Relaxed point defects in GaBiB2O6 (R-3c)

Each is one defect in a periodic cell, named by the atoms that it adds and removes. Nearby atoms may have rearranged, and its site needn't be the most stable one. Unless it was free, the lattice is the bulk crystal's, which may come from another functional.

One O vacancy (B28Bi14Ga14O83), relaxed in r2SCAN:
139
Lattice="9.6127 8.3248 0 -12.0159 4.1624 0 28.8381 5.5499 10.625" pbc="T T T"
Ga -7.196 4.166 0.014
Ga 2.377 4.167 0.002
Ga -0.008 8.348 0.011
Ga -2.144 3.935 0.148
B -0.221 2.911 0.977
O 0.196 1.624 1.148
B 4.788 2.776 1.119
O 0.705 3.914 1.145
B -2.393 6.899 1.121
B 2.383 6.94 1.12
B 7.183 6.89 1.11
O 5.818 7.042 1.135
B 4.861 11.057 1.146
B -0.012 11.151 1.136
O 3.421 2.957 1.185
O -3.86 3.777 1.245
O 5.625 3.866 1.157
O -1.833 5.642 1.205
O 7.735 5.63 1.171
O -6.687 5.676 1.165
O 2.878 5.657 1.188
O -3.759 7.063 1.157
O 1.026 7.15 1.18
O 10.645 7.222 1.217
O -1.58 8.01 1.167
O 3.235 8.014 1.163
O 7.993 7.996 1.166
O 5.343 9.768 1.176
O 0.477 9.866 1.188
O 3.501 11.29 1.193
O 0.857 12.215 1.185
Bi -4.787 5.517 2.633
Bi 4.792 5.534 2.645
Bi 0.011 5.597 2.676
Bi 9.623 5.55 2.654
Bi 2.406 9.726 2.653
Bi 7.242 9.712 2.678
Bi 11.955 9.741 2.666
O 5.86 3.988 4.114
O 10.671 3.998 4.147
O 7.76 5.432 4.13
O 12.547 5.465 4.147
O 5.659 7.229 4.114
O 15.24 7.238 4.137
O 3.474 8.173 4.141
O 8.235 8.168 4.105
O 13.042 8.189 4.109
O 5.392 9.596 4.099
O 14.96 9.599 4.126
O 8.055 11.412 4.133
O 12.846 11.385 4.107
O 17.673 11.395 4.121
B 7.224 4.162 4.17
B 12.033 4.191 4.211
O 2.928 5.425 4.165
O 10.425 7.238 4.172
O 0.863 7.273 4.17
O 17.867 8.164 4.188
B 4.837 8.327 4.168
B 9.605 8.335 4.2
B 14.414 8.342 4.171
O 10.135 9.599 4.17
O 19.76 9.604 4.161
O 10.652 12.304 4.154
B 7.214 12.5 4.214
B 12.011 12.484 4.198
Ga 7.206 6.937 5.309
Ga 16.828 6.941 5.327
Ga 12.019 6.957 5.316
Ga 9.618 11.116 5.337
Ga 14.429 11.096 5.289
Ga 19.233 11.111 5.314
Ga 24.051 11.11 5.329
B 19.226 5.543 6.43
B 14.442 5.563 6.412
B 12.031 9.724 6.429
B 16.832 9.723 6.42
B 21.633 9.725 6.445
O 16.004 10.817 6.426
B 14.427 13.855 6.401
B 19.237 13.892 6.428
O 15.794 14.018 6.429
O 10.985 5.742 6.493
O 15.801 5.737 6.459
O 18.404 6.646 6.486
O 8.785 6.657 6.469
O 13.6 6.655 6.452
O 6.685 8.438 6.465
O 11.501 8.454 6.485
O 16.308 8.455 6.49
O 21.098 8.456 6.496
O 8.577 9.89 6.474
O 13.395 9.886 6.46
O 18.194 9.911 6.503
O 22.994 9.904 6.504
O 11.197 10.815 6.487
O 20.799 10.818 6.485
O 25.619 10.788 6.465
O 13.898 12.588 6.463
O 18.704 12.623 6.474
O 23.527 12.619 6.485
Bi 16.822 12.484 7.922
Bi 21.638 4.179 7.967
Bi 14.422 8.31 7.956
Bi 19.219 8.335 7.984
Bi 24.054 8.34 8.01
Bi 21.653 12.484 7.983
Bi 26.422 12.423 8.053
O 28.001 10.059 9.298
O 25.559 5.805 9.426
O 15.747 10.845 9.36
O 22.983 15.05 9.432
O 22.988 6.759 9.458
B 21.628 6.946 9.518
B 26.41 6.882 9.462
O 21.103 8.216 9.48
O 25.915 8.161 9.474
O 18.379 10.017 9.511
O 23.221 9.989 9.496
O 20.579 10.928 9.454
O 25.429 10.877 9.472
O 30.213 10.951 9.462
B 19.215 11.109 9.535
B 24.079 11.071 9.531
B 28.85 11.124 9.457
O 23.533 12.341 9.463
O 33.101 12.339 9.458
O 18.672 12.372 9.498
O 28.316 12.394 9.456
O 20.786 14.144 9.475
O 25.607 14.151 9.467
O 30.399 14.185 9.466
O 27.792 15.103 9.481
B 21.621 15.236 9.506
B 26.428 15.255 9.524
O 25.885 16.514 9.484
Ga 28.783 5.568 10.622
Ga 24.03 13.847 10.623
Ga 33.633 13.846 10.621
